Relaxed point defects in CaSiN2 (P212121)

Each is one defect in a periodic cell, named by the atoms that it adds and removes. Nearby atoms may have rearranged, and its site needn't be the most stable one. Unless it was free, the lattice is the bulk crystal's, which may come from another functional.

One N vacancy (Ca16N31Si16, charge +3), loosely relaxed in r2SCAN:
63
Lattice="5.2121 -5.2272 -7.0069 5.2121 5.2272 -7.0069 5.2121 -5.2272 7.0069" pbc="T T T"
N 9.24 -0.541 -10.638
N 11.936 -1.647 -10.01
Si 10.293 -1.494 -9.755
Ca 7.954 1.357 -9.698
N 9.619 -2.505 -8.628
Si 10.415 -3.9 -7.873
Ca 7.65 -1.308 -7.855
N 14.257 -4.641 -7.183
N 9.081 -4.71 -7.127
N 9.142 0.586 -7.093
N 6.471 -3.213 -6.863
N 11.623 -3.198 -6.861
N 6.475 2.029 -6.843
Ca 5.013 3.898 -6.286
Si 13.01 -3.998 -6.157
Ca 5.092 -1.344 -6.166
Si 7.831 -4.035 -6.123
Si 7.792 1.205 -6.078
Ca 10.249 -1.34 -5.983
N 7.062 -5.463 -5.418
N 12.316 -5.387 -5.364
N 7.093 -0.255 -5.441
N 8.55 -2.85 -5.067
Ca 5.345 -3.924 -4.626
Ca 5.355 1.204 -4.517
Si 13.033 -6.614 -4.388
Ca 10.608 -3.891 -4.365
Si 7.786 -1.439 -4.363
Si 7.854 -6.54 -4.329
N 9.273 -5.763 -3.719
N 3.974 -0.558 -3.727
N 9.109 -0.593 -3.589
N 11.81 -7.289 -3.375
N 6.514 -2.118 -3.363
N 11.771 -2.023 -3.402
Si 5.194 -1.197 -2.686
Ca 2.738 1.261 -2.654
Si 10.467 -6.437 -2.638
Ca 8.015 -3.918 -2.628
Si 10.411 -1.245 -2.627
Ca 7.965 1.37 -2.584
N 5.943 0.214 -1.976
N 11.226 -5.047 -1.898
N 9.705 -7.636 -1.626
N 9.697 -2.472 -1.612
N 4.385 -2.346 -1.613
Ca 7.673 -1.261 -1.025
Si 10.428 -9.06 -0.896
Si 10.463 -3.87 -0.877
Ca 2.402 -1.263 -0.831
Ca 7.733 -6.608 -0.711
Si 5.047 -3.535 -0.663
N 9.12 -4.7 -0.12
N 6.6 -3.278 -0.145
Si 7.865 -4.02 0.852
Ca 5.073 -1.21 1.07
N 7.033 -5.355 1.601
N 8.538 -7.977 1.812
N 8.573 -2.769 1.853
N 3.24 -2.85 2.049
Si 7.803 -6.586 2.587
Ca 5.324 -3.962 2.782
N 5.94 -5.052 5.099

One N vacancy (Ca16N31Si16, charge -1), loosely relaxed in r2SCAN:
63
Lattice="5.2121 -5.2272 -7.0069 5.2121 5.2272 -7.0069 5.2121 -5.2272 7.0069" pbc="T T T"
N 11.599 -2.137 -10.677
N 9.076 -0.614 -10.404
Si 10.472 -1.384 -9.509
Ca 7.905 1.442 -9.548
N 9.604 -2.674 -8.646
Ca 7.77 -1.256 -8.025
Si 10.464 -3.935 -7.838
N 9.174 0.595 -7.218
N 6.633 -3.186 -7.017
N 11.826 -3.187 -7.036
N 6.568 2.084 -7.007
N 14.442 -4.705 -6.934
N 9.266 -4.691 -6.827
Ca 10.339 -1.36 -6.297
Si 7.911 1.289 -6.21
Si 13.077 -3.969 -6.112
Si 7.895 -3.929 -6.068
Ca 5.253 -1.431 -6.04
Ca 5.143 3.834 -5.978
N 7.166 -0.081 -5.418
N 7.071 -5.293 -5.323
N 12.29 -5.311 -5.322
N 8.584 -2.68 -5.076
Ca 5.253 1.208 -4.559
Si 7.781 -6.591 -4.387
Si 7.781 -1.315 -4.355
Si 12.984 -6.562 -4.331
Ca 5.207 -4.024 -4.339
Ca 10.44 -4.032 -4.346
N 6.376 -1.999 -3.564
N 3.852 -0.494 -3.606
N 11.645 -7.296 -3.47
N 11.652 -2.054 -3.536
N 8.972 -5.82 -3.378
N 8.999 -0.53 -3.378
Ca 2.661 1.351 -2.704
Si 10.358 -6.513 -2.585
Ca 7.709 -3.877 -2.599
Si 10.384 -1.3 -2.614
Si 5.126 -1.178 -2.631
Ca 7.803 1.444 -2.601
N 11.172 -5.133 -1.873
N 5.986 0.112 -1.862
N 9.658 -2.575 -1.664
N 9.681 -7.783 -1.594
N 4.377 -2.201 -1.465
Si 5.204 -3.769 -1.204
Ca 7.836 -1.217 -0.965
Si 10.466 -3.899 -0.868
Si 10.491 -9.141 -0.847
Ca 7.851 -6.491 -0.732
Ca 2.498 -1.139 -0.699
N 6.686 -3.272 -0.282
N 9.268 -4.699 0.113
Ca 5.25 -1.477 0.731
Si 7.84 -3.964 0.819
N 7.003 -5.308 1.591
N 8.566 -7.905 1.839
N 3.419 -2.684 1.805
N 8.483 -2.702 1.84
Si 7.754 -6.545 2.591
Ca 5.231 -4.017 2.726
N 5.967 -5.147 5.135

One N vacancy (Ca16N31Si16, charge -3), loosely relaxed in r2SCAN:
63
Lattice="5.2121 -5.2272 -7.0069 5.2121 5.2272 -7.0069 5.2121 -5.2272 7.0069" pbc="T T T"
N 9.152 -0.561 -10.777
N 11.777 -1.825 -10.135
Si 10.189 -1.243 -9.46
Ca 8.184 1.297 -9.238
N 9.494 -2.832 -8.998
Si 10.341 -3.918 -7.944
Ca 7.857 -1.388 -7.766
N 14.267 -4.669 -7.214
N 11.616 -3.168 -6.993
N 9.119 -4.665 -6.948
N 6.45 -3.193 -6.856
N 9.192 0.572 -6.899
N 6.504 2.057 -6.866
Si 12.981 -3.985 -6.244
Si 7.812 -3.958 -6.062
Ca 5.131 -1.237 -6.107
Ca 5.045 3.944 -6.103
Ca 10.433 -1.31 -5.957
Si 7.841 1.268 -6.047
N 12.241 -5.413 -5.552
N 7.031 -5.309 -5.267
N 7.057 -0.076 -5.253
N 8.559 -2.677 -5.158
Si 12.995 -6.576 -4.493
Ca 10.555 -4.028 -4.495
Ca 5.26 -3.881 -4.325
Si 7.8 -1.343 -4.32
Si 7.794 -6.483 -4.228
Ca 5.346 1.439 -4.186
N 4.09 -0.555 -3.88
N 11.715 -7.253 -3.527
N 9.155 -5.689 -3.481
N 11.772 -2.068 -3.483
N 9.154 -0.548 -3.543
N 6.553 -2.056 -3.343
Ca 2.599 1.225 -2.997
Si 10.462 -6.457 -2.615
Si 10.463 -1.264 -2.639
Si 5.154 -1.201 -2.648
Ca 7.937 1.35 -2.584
Ca 7.884 -3.878 -2.457
N 5.983 0.145 -1.895
N 9.719 -7.731 -1.701
N 11.284 -5.17 -1.749
N 9.744 -2.496 -1.634
N 4.191 -2.089 -1.608
Si 5.527 -4.604 -0.983
Si 10.443 -9.086 -0.898
Ca 7.692 -6.579 -0.891
Si 10.477 -3.893 -0.854
Ca 7.69 -1.305 -0.943
Ca 2.389 -1.168 -0.719
N 9.106 -4.699 -0.138
N 6.562 -3.207 -0.069
Ca 5.047 -1.558 0.549
Si 7.83 -3.978 0.808
N 8.533 -7.941 1.68
N 7.08 -5.246 1.776
N 8.581 -2.743 1.792
N 3.251 -2.691 2.013
Ca 5.225 -3.888 2.542
Si 7.858 -6.6 2.573
N 5.988 -5.092 5.134

One N vacancy (Ca16N31Si16, charge -2, atomic moments summing to 0.4 μB), loosely relaxed in r2SCAN:
63
Lattice="5.2121 -5.2272 -7.0069 5.2121 5.2272 -7.0069 5.2121 -5.2272 7.0069" pbc="T T T"
N 11.634 -2.14 -10.566
N 9.049 -0.633 -10.387
Ca 7.936 1.459 -9.572
Si 10.446 -1.364 -9.441
N 9.564 -2.762 -8.707
Ca 7.799 -1.238 -8.022
Si 10.47 -3.947 -7.853
N 11.862 -3.179 -7.084
N 9.189 0.603 -7.114
N 14.466 -4.672 -6.96
N 6.668 -3.188 -7.049
N 6.589 2.093 -6.996
N 9.318 -4.691 -6.775
Ca 10.376 -1.375 -6.316
Si 7.896 1.292 -6.162
Si 13.099 -3.951 -6.131
Si 7.903 -3.946 -6.073
Ca 5.177 -1.457 -6.069
Ca 5.143 3.818 -6.034
N 7.071 -5.34 -5.388
N 12.321 -5.348 -5.405
N 7.113 -0.092 -5.423
N 8.558 -2.696 -5.055
Si 12.993 -6.567 -4.356
Ca 10.472 -4.047 -4.423
Si 7.742 -1.315 -4.363
Ca 5.262 1.207 -4.433
Si 7.761 -6.567 -4.343
Ca 5.26 -4.096 -4.269
N 6.339 -2.006 -3.575
N 3.813 -0.524 -3.554
N 11.623 -7.28 -3.529
N 11.605 -2.056 -3.546
N 9.006 -5.774 -3.412
N 8.962 -0.545 -3.375
Ca 2.618 1.363 -2.77
Si 10.375 -6.482 -2.609
Ca 7.788 -3.751 -2.643
Si 10.36 -1.284 -2.61
Si 5.114 -1.202 -2.609
Ca 7.837 1.436 -2.536
N 11.196 -5.101 -1.898
N 5.991 0.097 -1.875
N 9.705 -7.73 -1.585
N 9.684 -2.513 -1.578
N 4.388 -2.197 -1.405
Si 5.194 -3.805 -1.184
Ca 7.736 -6.347 -1.018
Si 10.51 -9.111 -0.871
Si 10.488 -3.889 -0.858
Ca 7.807 -1.206 -0.887
Ca 2.506 -1.111 -0.723
N 6.692 -3.296 -0.275
N 9.276 -4.71 0.086
Si 7.86 -3.989 0.813
Ca 5.216 -1.52 0.78
N 7.025 -5.318 1.601
N 8.504 -2.722 1.84
N 8.554 -7.966 1.931
N 3.388 -2.702 1.885
Si 7.736 -6.569 2.604
Ca 5.206 -4.053 2.685
N 5.955 -5.114 5.089

One N vacancy (Ca16N31Si16, atomic moments summing to 0.5 μB), loosely relaxed in r2SCAN:
63
Lattice="5.2121 -5.2272 -7.0069 5.2121 5.2272 -7.0069 5.2121 -5.2272 7.0069" pbc="T T T"
N 11.618 -2.052 -10.541
N 9.026 -0.573 -10.394
Ca 7.873 1.449 -9.585
Si 10.374 -1.339 -9.52
N 9.601 -2.635 -8.63
Si 10.474 -3.931 -7.863
Ca 7.766 -1.214 -7.931
N 11.849 -3.174 -7.081
N 9.242 0.571 -7.08
N 6.635 2.082 -7.059
N 6.648 -3.184 -7.04
N 9.279 -4.704 -6.858
N 14.461 -4.68 -6.931
Ca 10.368 -1.417 -6.187
Si 7.91 1.289 -6.171
Si 7.895 -3.954 -6.092
Si 13.084 -3.95 -6.129
Ca 5.205 -1.431 -6.075
Ca 5.165 3.804 -6.106
N 7.065 -5.324 -5.371
N 12.294 -5.325 -5.386
N 7.124 -0.093 -5.438
N 8.57 -2.715 -5.066
Si 7.768 -6.564 -4.365
Si 12.97 -6.557 -4.358
Ca 10.461 -4.063 -4.38
Ca 5.213 -4.043 -4.421
Si 7.751 -1.326 -4.38
Ca 5.26 1.209 -4.43
N 11.601 -2.056 -3.562
N 6.347 -2.033 -3.604
N 11.6 -7.287 -3.541
N 3.795 -0.517 -3.51
N 8.964 -5.776 -3.376
N 8.968 -0.551 -3.397
Ca 2.625 1.399 -2.682
Si 10.356 -6.497 -2.602
Ca 7.812 -3.766 -2.649
Si 10.356 -1.29 -2.617
Si 5.128 -1.231 -2.64
Ca 7.836 1.439 -2.574
N 11.18 -5.12 -1.899
N 5.97 0.095 -1.892
N 9.684 -7.743 -1.578
N 9.671 -2.537 -1.604
N 4.428 -2.364 -1.528
Si 5.261 -3.86 -1.067
Si 10.496 -9.121 -0.861
Ca 7.797 -6.422 -0.854
Si 10.493 -3.897 -0.867
Ca 7.812 -1.191 -0.901
Ca 2.543 -1.142 -0.819
N 6.722 -3.273 -0.253
N 9.293 -4.698 0.111
Si 7.888 -3.97 0.844
Ca 5.219 -1.495 0.789
N 7.037 -5.313 1.589
N 8.552 -7.924 1.883
N 3.376 -2.702 1.883
N 8.525 -2.698 1.864
Si 7.74 -6.552 2.609
Ca 5.224 -4.05 2.688
N 5.948 -5.129 5.107
